Relaxed crystal structures

K4BeAs2 (R-3m), relaxed in HSE06+D3:
{"group": "R-3m", "cell": {"a": 5.527, "c": 25.336}, "sites": [["K", "6c", 0, 0, 0.2086], ["K", "6c", 0, 0, 0.3747], ["Be", "3a", 0, 0, 0], ["As", "6c", 0, 0, 0.0809]]}

GeAs2Se4 (R-3m), relaxed in HSE06+D3:
{"group": "R-3m", "cell": {"a": 3.764, "c": 36.876}, "sites": [["Ge", "3a", 0, 0, 0], ["As", "6c", 0, 0, 0.4248], ["Se", "6c", 0, 0, 0.1296], ["Se", "6c", 0, 0, 0.2888]]}

SiAs2Te4 (R-3m), relaxed in HSE06+D3:
{"group": "R-3m", "cell": {"a": 3.974, "c": 38.676}, "sites": [["Si", "3a", 0, 0, 0], ["As", "6c", 0, 0, 0.4229], ["Te", "6c", 0, 0, 0.1304], ["Te", "6c", 0, 0, 0.2917]]}

K4HgAs2 (R-3m), relaxed in HSE06+D3:
{"group": "R-3m", "cell": {"a": 5.618, "c": 27.389}, "sites": [["K", "6c", 0, 0, 0.2076], ["K", "6c", 0, 0, 0.3899], ["Hg", "3a", 0, 0, 0], ["As", "6c", 0, 0, 0.0901]]}

K4CdAs2 (R-3m), relaxed in HSE06+D3:
{"group": "R-3m", "cell": {"a": 5.65, "c": 27.332}, "sites": [["K", "6c", 0, 0, 0.2084], ["K", "6c", 0, 0, 0.3926], ["Cd", "3a", 0, 0, 0], ["As", "6c", 0, 0, 0.0902]]}
